Relaxed structures: P-6m2 TaN(11-20) on Fm-3m BaTe(100)

5 cells of TaN(11-20) on 3 of BaTe(100), with [1-100] along [011]; the film is strained by +3.4% and −2.2% in the plane and +0.3% along its normal. The learned potential PET-MAD placed the film on the substrate, for up to three pairs of terminations. DFT then relaxed up to 6 Å on each side of the interface, with the rest of the substrate held and the rest of the film rigid, and the same atoms of each slab alone.

The interface (18 Ba, 40 N, 40 Ta and 18 Te atoms), relaxed in r2SCAN+rVV10:
116
Lattice="4.9642 0 0 0 14.8927 0 0 0 43.2" pbc="T T F"
Te 0.005 0.005 6.513
Te 0.005 4.969 6.513
Te 0.005 9.933 6.513
Ba 2.488 2.485 6.592
Ba 2.488 7.449 6.592
Ba 2.488 12.414 6.592
Ba 0.006 0.006 9.994
Te 2.486 2.488 10.014
Ba 0.006 4.97 9.994
Te 2.486 7.453 10.014
Ba 0.006 9.934 9.994
Te 2.486 12.417 10.014
Te 0 0 13.516
Ba 2.482 2.482 13.516
Te 0 4.964 13.516
Ba 2.482 7.446 13.516
Te 0 9.928 13.516
Ba 2.482 12.411 13.516
Ba 0 0 17.026
Te 2.482 2.482 17.026
Ba 0 4.964 17.026
Te 2.482 7.446 17.026
Ba 0 9.928 17.026
Te 2.482 12.411 17.026
Ba 2.467 12.413 20.422
Te 4.95 0.007 20.522
Ba 2.476 2.468 20.53
Ba 2.476 7.467 20.529
Te 4.95 9.928 20.522
Te 4.96 4.967 20.571
Te 2.49 12.416 23.79
Te 2.574 2.292 24.078
Ba 4.819 4.973 24.14
Te 2.574 7.654 24.076
Ba 4.927 10.077 24.117
Ba 4.926 14.758 24.116
Ta 2.207 0.546 26.639
Ta 2.23 3.532 26.609
Ta 2.229 6.42 26.609
Ta 2.207 9.408 26.639
Ta 2.232 12.424 26.57
N 0.712 1.981 26.696
N 0.737 4.977 26.698
N 0.712 7.973 26.696
N 0.767 10.887 26.669
N 0.767 13.958 26.669
Ta 4.781 0.512 27.973
N 3.127 2.017 27.998
Ta 4.789 3.485 27.981
N 3.126 4.977 28.014
Ta 4.789 6.468 27.981
N 3.127 7.936 27.997
Ta 4.781 9.442 27.973
N 3.131 10.95 27.986
Ta 4.795 12.423 27.962
N 3.131 13.896 27.987
Ta 2.296 0.51 29.483
N 0.633 2.002 29.499
Ta 2.297 3.488 29.491
N 0.636 4.977 29.499
Ta 2.297 6.465 29.491
N 0.633 7.951 29.498
Ta 2.296 9.444 29.483
N 0.637 10.943 29.481
Ta 2.301 12.423 29.474
N 0.637 13.903 29.481
Ta 4.778 0.507 30.938
Ta 4.777 3.487 30.941
Ta 4.777 6.466 30.941
Ta 4.778 9.446 30.938
N 3.125 10.932 30.945
Ta 4.779 12.423 30.932
N 3.125 13.914 30.945
N 3.123 1.995 30.95
N 3.123 4.977 30.955
N 3.123 7.959 30.95
Ta 2.293 0.51 32.418
N 0.646 1.997 32.411
Ta 2.293 3.488 32.418
N 0.646 4.975 32.411
Ta 2.293 6.467 32.418
N 0.646 7.954 32.411
Ta 2.293 9.445 32.418
N 0.646 10.932 32.411
Ta 2.293 12.424 32.418
N 0.646 13.911 32.411
Ta 4.775 0.508 33.871
N 3.117 1.997 33.854
Ta 4.775 3.487 33.871
N 3.117 4.975 33.854
Ta 4.775 6.465 33.871
N 3.117 7.954 33.854
Ta 4.775 9.444 33.871
N 3.117 10.932 33.854
Ta 4.775 12.422 33.871
N 3.117 13.911 33.854
Ta 2.298 0.511 35.389
N 0.636 1.997 35.373
Ta 2.298 3.49 35.389
N 0.636 4.976 35.373
Ta 2.298 6.468 35.389
N 0.636 7.954 35.373
Ta 2.298 9.447 35.389
N 0.636 10.933 35.373
Ta 2.298 12.425 35.389
N 0.636 13.911 35.373
Ta 4.645 0.511 36.701
N 3.206 1.999 36.679
Ta 4.645 3.49 36.701
N 3.206 4.978 36.679
Ta 4.645 6.468 36.701
N 3.206 7.957 36.679
Ta 4.645 9.447 36.701
N 3.206 10.935 36.679
Ta 4.645 12.425 36.701
N 3.206 13.914 36.679

The strained slab of P-6m2 TaN(11-20) alone (40 N and 40 Ta atoms), relaxed in r2SCAN+rVV10:
80
Lattice="4.9642 0 0 0 14.8927 0 0 0 24" pbc="T T F"
Ta 2.208 0.512 6.969
N 0.788 2.001 7.014
Ta 2.208 3.49 6.968
N 0.788 4.979 7.014
Ta 2.208 6.469 6.968
N 0.788 7.957 7.014
Ta 2.208 9.447 6.968
N 0.788 10.936 7.014
Ta 2.208 12.426 6.969
N 0.788 13.915 7.014
Ta 4.799 0.511 8.305
N 3.158 2.001 8.311
Ta 4.799 3.49 8.305
N 3.158 4.979 8.311
Ta 4.799 6.468 8.305
N 3.158 7.957 8.311
Ta 4.799 9.447 8.305
N 3.158 10.936 8.311
Ta 4.799 12.425 8.305
N 3.158 13.914 8.311
Ta 2.306 0.511 9.808
N 0.646 2 9.817
Ta 2.306 3.49 9.808
N 0.646 4.979 9.817
Ta 2.306 6.468 9.808
N 0.646 7.957 9.817
Ta 2.306 9.447 9.808
N 0.646 10.936 9.817
Ta 2.306 12.425 9.808
N 0.646 13.914 9.817
Ta 4.786 0.511 11.262
N 3.131 2.001 11.272
Ta 4.786 3.49 11.262
N 3.131 4.979 11.272
Ta 4.786 6.468 11.262
N 3.131 7.958 11.272
Ta 4.786 9.447 11.262
N 3.131 10.936 11.272
Ta 4.786 12.425 11.262
N 3.131 13.915 11.272
Ta 2.301 0.512 12.742
N 0.654 1.999 12.735
Ta 2.301 3.491 12.742
N 0.654 4.977 12.735
Ta 2.301 6.469 12.742
N 0.654 7.956 12.735
Ta 2.301 9.448 12.742
N 0.654 10.934 12.735
Ta 2.301 12.426 12.742
N 0.654 13.913 12.735
Ta 4.782 0.511 14.195
N 3.125 1.999 14.178
Ta 4.782 3.489 14.195
N 3.125 4.977 14.178
Ta 4.782 6.468 14.195
N 3.125 7.956 14.178
Ta 4.782 9.446 14.195
N 3.125 10.934 14.178
Ta 4.782 12.425 14.195
N 3.125 13.913 14.178
Ta 2.305 0.513 15.713
N 0.644 2 15.697
Ta 2.305 3.492 15.713
N 0.644 4.978 15.697
Ta 2.305 6.47 15.713
N 0.644 7.957 15.697
Ta 2.305 9.449 15.713
N 0.644 10.935 15.697
Ta 2.305 12.427 15.713
N 0.644 13.914 15.697
Ta 4.653 0.513 17.025
N 3.214 2.002 17.003
Ta 4.653 3.492 17.025
N 3.214 4.98 17.003
Ta 4.653 6.471 17.025
N 3.214 7.959 17.003
Ta 4.653 9.449 17.025
N 3.214 10.937 17.003
Ta 4.653 12.428 17.025
N 3.214 13.916 17.003
